Relaxed structures: amorphous Ge31Sb19Te28Se22

A learned potential made each cell by melting and quenching, and DFT then relaxed it at 0 K.

A cell of the glass, with its volume free (Ge30Sb18Se21Te27), relaxed in r2SCAN+rVV10:
96
Lattice="14.2693 0 0 0 14.2693 0 0 0 14.2693" pbc="T T T"
Se 0.384 3.837 0.016
Ge 6.875 4.295 0.179
Ge 14.109 1.58 0.55
Se 9.981 13.764 0.712
Ge 8.823 7.57 0.847
Se 8.772 2.904 1.274
Te 4.631 3.109 1.283
Te 3.55 11.1 1.385
Sb 13.869 12.35 1.543
Te 1.655 0.092 1.612
Te 0.368 8.176 1.55
Sb 2.553 6.31 1.694
Ge 5.341 8.906 1.655
Te 10.977 6.093 1.804
Se 7.041 6.094 1.954
Sb 5.83 12.713 2.146
Se 12.407 2.018 2.189
Ge 11.815 13.968 2.358
Te 11.231 10.309 2.721
Ge 8.967 4.756 3.09
Ge 9.115 8.763 3.125
Se 4.073 7.647 3.433
Ge 1.816 9.444 3.6
Te 6.942 10.312 3.708
Te 0.266 4.516 3.809
Ge 13.218 6.938 3.801
Te 4.642 0.414 4.022
Se 8.2 13.934 4.006
Te 0.196 11.81 4.304
Sb 7.628 2.207 4.4
Ge 10.543 14.193 4.504
Ge 12.197 10.676 5.136
Te 10.392 2.394 5.301
Se 7.487 6.808 5.548
Se 0.673 8.168 5.464
Se 3.642 11.035 5.589
Ge 2.303 6.148 5.673
Ge 9.297 8.482 5.651
Ge 5.309 8.995 5.821
Ge 5.253 12.885 5.918
Te 11.209 6.568 6.03
Te 0.231 0.948 6.12
Se 4.892 4.683 6.061
Ge 7.655 12.005 6.301
Sb 13.719 3.645 6.399
Te 11.128 12.649 6.493
Ge 6.694 2.129 6.942
Sb 3.966 2.403 6.928
Sb 12.618 8.744 7.124
Se 3.466 7.824 7.451
Se 1.397 4.885 7.64
Ge 7.493 6.32 7.883
Ge 5.039 6.157 8.027
Se 4.04 13.627 7.992
Te 6.482 10.3 8.132
Ge 3.577 11.017 8.133
Te 0.573 11.573 8.116
Te 7.851 14.266 8.078
Te 8.085 3.814 8.437
Ge 0.474 0.043 8.746
Sb 10.381 9.804 8.709
Sb 12.17 5.26 9.183
Sb 11.089 1.554 9.44
Ge 3.789 3.062 9.538
Sb 14.25 7.322 9.53
Ge 8.83 7.716 9.477
Se 12.513 13.72 9.703
Ge 5.794 13.583 9.83
Se 4.325 5.319 10.14
Se 1.611 2.663 10.474
Ge 12.421 9.13 10.556
Ge 1.218 11.103 10.61
Se 2.672 9.225 10.706
Ge 10.327 6.303 10.798
Te 5.63 1.922 11.027
Sb 9.879 12.088 11.018
Te 12.656 3.248 11.148
Sb 9.143 0.585 11.395
Te 7.12 8.133 11.416
Sb 7.069 10.948 11.5
Te 2.557 13.114 11.583
Se 13.551 10.782 11.962
Te 8.869 4.571 12.054
Te 0.242 6.524 12.309
Sb 2.202 4.363 12.424
Te 11.183 8.03 12.593
Ge 4.364 11.517 12.858
Se 13.214 0.251 13.038
Ge 1.853 8.761 13.047
Ge 10.918 1.031 13.289
Sb 3.795 1.555 13.38
Te 5.808 13.803 13.649
Te 4.031 7.213 13.68
Sb 10.216 11.289 13.785
Sb 10.857 3.694 13.943
Se 7.703 10.768 14.137

A cell of the glass, with its volume free (Ge32Sb20Se23Te29), relaxed in r2SCAN+rVV10:
104
Lattice="14.708 0 0 0 14.708 0 0 0 14.708" pbc="T T T"
Se 12.898 12.697 0.042
Te 5.173 4.387 0.077
Ge 12.362 3.459 0.61
Te 4.402 14.256 0.741
Se 13.333 8.938 0.843
Sb 1.375 0.129 1.094
Te 1.79 6.709 1.234
Ge 4.875 7.668 1.153
Te 7.676 8.474 1.189
Te 9.264 13.66 1.216
Te 13.087 1.028 1.592
Se 1.989 2.577 1.579
Te 4.603 10.291 1.662
Ge 2.035 10.526 1.791
Ge 11.243 10.069 1.991
Ge 4.305 2.133 2.311
Ge 6.576 4.416 2.327
Ge 0.552 8.644 2.457
Se 13.242 4.694 2.623
Sb 8.69 6.256 2.666
Se 9.76 3.111 3.168
Ge 7.673 14.325 3.198
Ge 7.53 2.171 3.27
Se 12.619 11.646 3.314
Sb 5.132 13.227 3.3
Ge 1.33 4.861 3.393
Se 1.749 12.293 3.421
Ge 11.126 13.775 3.361
Te 11.287 7.888 3.622
Ge 13.208 2.535 3.763
Te 4.326 4.754 3.788
Se 3.784 0.571 4.489
Te 7.521 9.882 4.632
Se 3.57 8.903 4.702
Ge 14.179 8.158 4.813
Sb 6.96 7.114 4.879
Te 0.681 2.484 5.246
Te 9.138 13.447 5.225
Ge 2.384 10.883 5.255
Sb 11.032 2.353 5.356
Te 13.848 14.003 5.449
Se 0.984 6.323 5.476
Se 7.224 2.373 5.701
Sb 11.863 5.065 5.854
Ge 12.829 11.549 5.887
Sb 10.557 9.238 6.019
Ge 4.942 1.867 6.157
Se 0.331 10.16 6.283
Ge 8.955 7.146 6.652
Sb 3.587 4.093 6.799
Te 3.754 12.361 6.891
Sb 4.101 7.905 7.073
Sb 14.189 4.109 7.325
Sb 7.563 10.646 7.388
Sb 9.879 4.985 7.937
Ge 13.582 14.688 7.937
Te 12.477 8.386 7.983
Ge 4.973 10.287 7.988
Sb 6.131 4.707 8.094
Ge 7.252 14.08 8.09
Se 4.912 0.64 8.266
Se 12.622 2.119 8.336
Sb 1.487 7.647 8.345
Se 7.935 8.291 8.503
Te 11.963 12.906 8.928
Se 0.928 0.048 9.085
Ge 1.411 12.307 9.18
Se 8.412 1.229 9.295
Te 2.348 3.167 9.304
Ge 6.311 2.33 9.452
Sb 10.907 6.942 9.826
Ge 2.547 5.675 9.909
Se 6.99 12.519 10.077
Te 5.09 6.257 10.182
Ge 4.462 10.591 10.42
Te 13.038 5.129 10.481
Te 2.089 9.321 10.614
Ge 13.893 12.133 10.624
Te 3.385 12.907 10.901
Te 8.257 4.707 11.262
Te 12.911 9.884 11.708
Te 5.152 1.981 11.78
Sb 14.173 2.368 11.789
Te 8.218 8.999 11.861
Te 10.258 12.62 11.941
Sb 7.739 13.939 12.125
Se 1.92 5.693 12.241
Se 12.004 1.052 12.435
Ge 5.832 10.064 12.483
Ge 13.265 13.695 12.578
Ge 14.103 6.198 12.761
Te 1.085 0.226 12.924
Ge 6.903 3.394 13.087
Sb 10.474 3.914 13.088
Ge 2.191 8.124 13.183
Se 4.754 7.969 13.278
Ge 7.986 6.854 13.61
Sb 9.475 10.693 13.839
Se 14.408 3.913 13.948
Ge 13.904 10.688 13.976
Te 1.744 11.283 14
Te 10.656 6.548 14.145
Sb 6.905 11.993 14.219
Se 8.663 2.57 14.48

A cell of the glass, with its volume free (Ge30Sb18Se21Te27), relaxed in r2SCAN+rVV10:
96
Lattice="14.2949 0 0 0 14.2949 0 0 0 14.2949" pbc="T T T"
Se 1.004 4.92 0.064
Ge 11.678 12.149 0.17
Se 14.181 12.411 0.397
Sb 8.585 5.495 0.548
Te 8.875 8.32 0.455
Ge 11.035 4.375 0.95
Ge 11.529 0.22 1.01
Te 13.065 8.125 1.162
Ge 13.299 5.504 1.341
Te 6.949 11.626 1.628
Se 9.291 0.501 1.739
Te 3.065 10.66 1.727
Ge 4.364 2.503 1.872
Te 5.516 7.469 2.259
Se 6.733 2.582 2.414
Se 13.277 0.684 2.554
Te 11.193 11.436 2.74
Sb 3.088 0.378 2.952
Ge 7.682 6.198 3.043
Sb 0.744 11.687 2.964
Se 10.549 3.348 3.096
Se 3.32 4.246 3.182
Ge 8.879 12.892 3.23
Se 14.136 4.703 3.443
Ge 14.138 9.073 3.371
Sb 4.82 12.399 3.428
Te 2.117 7.732 3.819
Sb 6.367 9.573 3.925
Ge 6.796 4.172 4.233
Ge 8.817 8.227 4.157
Ge 12.74 13.319 4.268
Ge 12.063 4.39 4.581
Se 11.106 6.609 4.761
Te 6.711 0.212 4.892
Ge 4.525 3.581 5.112
Ge 12.972 7.967 5.311
Te 10.7 0.476 5.386
Sb 4.03 0.965 5.623
Se 1.925 11.382 5.636
Te 0.535 1.802 5.827
Se 8.459 3.358 5.77
Ge 2.868 9.163 5.969
Te 8.842 11.064 5.983
Sb 0.676 6.345 6.119
Te 5.333 8.138 6.498
Se 12.343 9.973 6.526
Te 8.27 7.248 6.721
Sb 12.348 2.836 6.837
Ge 7.281 12.929 6.912
Te 3.577 4.915 7.177
Ge 0.147 13.818 7.297
Ge 0.279 10.955 7.52
Se 5.242 11.993 7.644
Sb 10.942 13.038 7.61
Ge 7.861 4.592 7.707
Se 1.404 8.359 7.763
Ge 8.663 9.464 8.256
Ge 1.705 3.089 8.442
Ge 6.159 9.899 8.381
Se 5.89 1.971 8.533
Te 13.848 4.778 8.554
Se 9.838 4.101 8.894
Ge 11.239 9.89 8.909
Te 2.285 13.543 8.94
Te 8.634 14.046 8.859
Ge 5.631 4.344 9.034
Te 12.73 0.492 9.199
Se 11.695 7.536 9.211
Se 4.934 9.485 10.352
Sb 4.35 1.257 10.564
Sb 3.405 6.388 10.615
Te 7.851 7.138 10.586
Se 2.313 3.967 10.954
Te 13.274 11.013 11.146
Sb 0.493 13.528 11.115
Ge 8.988 4.193 11.239
Ge 10.428 7.362 11.219
Sb 6.076 13.332 11.299
Te 1.046 7.714 11.434
Te 8.859 11.019 11.658
Ge 0.009 4.778 11.839
Se 2.638 11.58 11.921
Te 9.753 1.481 12.003
Se 11.127 5.254 12.086
Te 5.85 3.1 12.367
Sb 6.756 9.081 12.355
Te 13.617 2.144 12.468
Sb 10.823 9.434 12.92
Te 4.519 6.594 13.194
Sb 7.268 0.789 13.302
Sb 0.797 10.328 13.35
Te 2.475 0.737 13.469
Sb 4.294 12.8 13.566
Ge 11.486 2.247 13.917
Ge 3.568 3.187 13.86
Ge 1.953 7.332 14.059

A cell of the glass, with its volume free (Ge32Sb20Se23Te29), relaxed in r2SCAN+rVV10:
104
Lattice="14.7463 0 0 0 14.7463 0 0 0 14.7463" pbc="T T T"
Se 9.702 4.078 0.149
Ge 14.735 7.417 0.086
Sb 3.637 6.679 0.211
Te 10.846 8.407 0.161
Sb 13.434 9.783 0.382
Te 1.229 3.09 0.588
Ge 7.309 3.622 0.757
Se 4.404 9.078 0.761
Te 1.535 11.633 0.799
Te 7.588 11.127 0.998
Sb 9.439 13.174 1.776
Sb 2.609 0.917 1.9
Te 7.511 7.189 1.876
Te 11.759 1.172 2.111
Te 12.579 5.304 2.081
Te 1.451 7.027 2.295
Sb 0.417 13.774 2.319
Ge 9.222 9.26 2.369
Se 5.073 4.41 2.676
Ge 5.259 8.234 2.867
Se 8.121 2.078 2.959
Sb 0.337 4.389 2.997
Sb 13.163 8.859 3.164
Te 5.138 13.951 3.319
Ge 10.354 3.198 3.454
Te 0.58 10.47 4.034
Te 11.379 10.957 4.07
Sb 7.863 13.882 4.131
Ge 8.195 5.771 4.191
Se 2.412 1.809 4.315
Te 5.12 10.536 4.271
Ge 6.602 3.426 4.412
Sb 4.204 6.191 4.361
Sb 7.952 10.957 4.569
Ge 4.801 1.462 4.685
Se 9.942 7.271 4.99
Ge 13.217 12.658 5.304
Te 13.858 2.083 5.358
Ge 11.814 5.74 5.644
Se 6.447 6.859 5.586
Ge 11.213 2.006 5.69
Te 10.749 14.103 5.739
Se 13.048 7.943 6.065
Se 2.865 8.259 6.417
Te 2.441 12.259 6.501
Se 0.642 5.348 6.58
Ge 11.205 9.523 6.579
Sb 0.705 9.851 6.774
Ge 7.218 1.112 6.867
Se 4.592 0.783 7.131
Sb 5.47 9.654 7.198
Te 4.409 4.608 7.345
Ge 0.47 3.122 7.409
Te 7.89 3.697 7.406
Te 7.849 11.268 7.371
Se 12.913 11.372 7.499
Te 0.629 14.149 7.496
Ge 10.406 3.085 7.836
Ge 2.96 2.519 7.919
Se 11.4 5.21 8.129
Sb 2.348 6.464 8.251
Ge 11.033 12.978 8.267
Ge 4.073 11.608 8.644
Se 8.151 14.722 8.834
Se 12.6 0.079 8.959
Te 14.12 7.616 9.343
Sb 13.843 2.984 9.703
Ge 9.62 1.617 9.774
Te 5.527 7.727 9.836
Se 2.6 10.177 9.961
Ge 1.285 14.293 10.024
Sb 4.011 14.012 10.075
Se 3.16 2.348 10.31
Sb 8.078 8.925 10.302
Sb 6.792 4.769 10.401
Se 9.001 6.102 10.626
Ge 14.265 5.447 10.74
Te 6.567 11.467 10.652
Ge 11.244 0.165 10.989
Te 11.271 10.428 11.055
Ge 0.949 1.725 11.329
Te 0.068 12.116 11.257
Se 8.371 2.758 11.522
Ge 13.482 8.794 11.744
Sb 4.488 9.856 11.721
Ge 6.785 0.789 11.917
Te 1.874 5.27 11.883
Ge 12.27 12.761 11.956
Te 12.287 6.282 12.352
Te 12.117 2.14 12.523
Se 8.62 13.877 12.475
Te 3.788 13.02 12.746
Se 7.658 8.816 12.909
Sb 1.901 7.841 12.972
Te 6.039 5.297 13.217
Ge 8.603 6.401 13.154
Ge 1.219 13.202 13.447
Ge 9.481 10.46 13.659
Se 12.286 13.057 14.332
Ge 13.763 5.122 14.401
Se 6.607 1.323 14.495
Ge 8.713 0.163 14.611
Sb 14.105 0.282 14.637
Ge 10.512 1.875 14.634

A cell of the glass, with its volume free (Ge30Sb18Se21Te27), relaxed in r2SCAN+rVV10:
96
Lattice="14.4048 0 0 0 14.4048 0 0 0 14.4048" pbc="T T T"
Te 13.042 0.959 0.072
Te 2.823 1.41 0.484
Ge 10.679 4.329 0.564
Sb 11.061 9.628 0.662
Te 1.448 12.201 0.772
Ge 7.126 1.433 1.023
Sb 0.103 3.386 1.137
Te 1.67 6.108 1.143
Te 5.814 3.717 1.177
Te 9.22 6.4 1.471
Te 13.573 8.724 1.594
Te 9.582 2.017 1.954
Se 6.26 13.85 1.966
Te 12.482 4.736 2.661
Ge 5.714 10.194 2.678
Te 11.987 12.071 2.714
Sb 3.933 5.699 2.762
Te 3.025 9.493 3.008
Ge 4.396 1.977 3.216
Sb 8.179 3.796 3.772
Ge 12.759 9.8 3.833
Te 3.027 14.155 3.928
Te 6.642 7.883 4.018
Sb 9.548 12.622 3.984
Sb 0.411 0.763 4.238
Se 3.04 3.784 4.238
Se 10.779 8.531 4.356
Ge 11.848 2.741 4.478
Te 0.679 7.151 4.748
Te 6.843 1.383 4.879
Sb 3.739 7.627 5.06
Sb 1.979 11.341 5.098
Te 5.925 11.61 5.066
Se 10.089 4.146 5.459
Ge 9.706 10.325 5.473
Ge 0.042 9.6 5.651
Sb 10.852 0.043 5.825
Ge 7.38 9.535 5.888
Sb 13.446 13.199 5.918
Ge 13.376 3.582 6.374
Se 6.444 4.862 6.472
Te 1.135 2.08 6.665
Ge 14.282 5.835 6.853
Sb 3.941 10.222 6.861
Ge 6.605 2.546 7.178
Se 10.826 10.582 7.56
Se 2.106 13.148 7.728
Sb 12.317 7.244 7.922
Ge 10.176 12.894 7.889
Se 4.671 1.474 8.019
Te 7.58 12.694 8.013
Se 1.907 5.487 8.069
Ge 0.004 0.049 8.238
Te 6.692 8.688 8.304
Sb 13.767 9.719 8.277
Se 8.605 2.047 8.384
Ge 6.743 6.044 8.542
Te 12.287 3.199 8.745
Te 2.053 8.989 8.917
Sb 2.897 11.674 9.735
Te 9.009 5.846 9.827
Se 4.955 5.151 9.861
Te 11.506 13.722 9.98
Ge 0.899 5.12 10.201
Sb 12.638 5.568 10.215
Ge 5.455 1.184 10.264
Ge 8.291 3.393 10.37
Ge 7.176 13.745 10.357
Se 9.207 10.151 10.636
Te 1.464 2.611 10.812
Ge 11.558 9.765 11.144
Te 0.4 12.117 11.08
Se 3.648 0.058 11.357
Ge 5.968 3.464 11.373
Ge 4.044 7.961 11.375
Ge 9.411 14.275 11.423
Se 6.15 11.952 11.682
Se 1.81 6.744 11.822
Ge 13.131 2.454 12.13
Te 9.853 2.37 12.279
Ge 8.151 10.984 12.529
Ge 3.5 2.787 12.596
Te 11.255 7.672 12.919
Se 3.466 9.822 12.954
Sb 11.917 11.662 13.119
Se 6.769 0.833 13.155
Sb 0.922 10.262 13.198
Ge 6.884 4.961 13.34
Se 13.65 4.566 13.389
Ge 2.978 5.234 13.415
Ge 8.516 7.292 13.371
Ge 1.002 14.229 13.45
Se 9.54 12.843 13.482
Se 4.995 6.655 13.552
Sb 4.746 13.715 13.989
Se 7.738 9.587 14.357

A cell of the glass, with its volume free (Ge32Sb20Se23Te29), relaxed in r2SCAN+rVV10:
104
Lattice="14.6728 0 0 0 14.6728 0 0 0 14.6728" pbc="T T T"
Te 1.782 4.939 0.079
Ge 12.216 0.886 0.192
Ge 6.028 7.171 0.341
Te 0.485 9.147 0.295
Sb 7.831 4.182 0.518
Te 9.66 10.592 0.598
Se 2.012 0.986 0.708
Se 6.307 11.188 0.943
Se 13.401 2.827 1.166
Sb 3.782 11.643 1.372
Te 13.572 13.263 1.362
Te 8.412 14.412 1.412
Te 12.073 7.081 1.834
Ge 2.706 7.689 1.831
Sb 3.523 3.575 1.889
Ge 10.578 1.009 2.058
Se 10.232 3.427 2.147
Te 4.803 6.019 2.636
Ge 13.876 8.977 2.666
Ge 0.285 0.92 2.832
Sb 14.455 5.151 3.026
Te 4.321 13.881 3.052
Se 6.653 2.742 3.15
Se 3.68 9.722 3.235
Sb 6.304 9.382 3.393
Ge 11.865 10.744 3.398
Ge 8.715 3.563 3.994
Te 1.657 3.196 4.11
Te 1.065 7.452 4.129
Ge 11.227 6.783 4.308
Ge 1.951 14.155 4.261
Ge 10.931 0.296 4.412
Te 9.857 12.632 4.355
Sb 8.609 6.177 4.476
Se 1.168 11.881 4.481
Ge 13.475 12.237 4.847
Se 6.764 11.417 4.93
Se 13.243 0.052 5.083
Sb 5.409 1.762 5.318
Te 12.756 4.855 5.281
Se 11.456 8.995 5.265
Ge 9.503 1.985 5.724
Se 5.802 7.963 5.781
Se 4.899 4.319 6.097
Sb 4.533 11.916 6.257
Se 7.519 0.948 6.575
Sb 3.684 9.189 6.673
Ge 8.016 9.308 6.744
Ge 2.345 0.065 6.814
Ge 8.528 5.428 7.075
Ge 13.042 11.705 7.212
Sb 10.365 11.333 7.274
Te 1.751 6.042 7.635
Te 10.284 3.528 7.672
Te 14.498 9.623 7.745
Te 0.804 2.118 7.766
Se 4.376 0.776 7.873
Ge 6.393 4.491 8.148
Sb 3.288 3.645 8.246
Ge 6.222 12.593 8.346
Te 1.763 12.658 8.362
Te 10.125 13.925 8.397
Te 9.18 7.398 8.574
Sb 12.933 13.928 8.788
Se 6.996 10.231 8.923
Se 12.816 6.591 9
Ge 4.915 8.977 9.01
Ge 4.079 12.332 9.691
Te 5.245 6.47 9.781
Te 10.938 10.18 9.903
Sb 0.357 5.475 9.979
Ge 13.556 8.878 10.17
Sb 1.628 0.663 10.383
Te 6.601 2.053 10.54
Se 3.673 10.152 10.69
Ge 12.44 12.207 10.721
Sb 11.149 5.891 10.915
Se 10.28 1.566 11.185
Te 2.757 3.042 11.54
Se 1 7.499 11.495
Ge 7.519 6.037 11.571
Te 14.587 11.215 11.889
Te 12.978 3.926 12.038
Te 3.642 13.655 11.994
Ge 8.241 0.758 12.081
Te 7.305 12.996 12.07
Ge 4.724 1.418 12.161
Sb 14.052 0.75 12.322
Se 7.776 8.403 12.537
Ge 9.259 11.172 12.484
Sb 11.821 8.198 12.632
Te 11.142 13.124 12.811
Ge 10.902 2.721 13.262
Ge 5.772 10.112 13.255
Se 9.619 4.901 13.442
Te 5.672 5.017 13.394
Ge 14.223 6.92 13.531
Se 4.126 8.445 14.042
Sb 0.914 13.587 14.003
Sb 12.647 10.929 14.147
Ge 0.508 2.578 14.22
Ge 7.721 1.592 14.374
Se 5.331 1.265 14.457
Sb 9.598 7.83 14.522
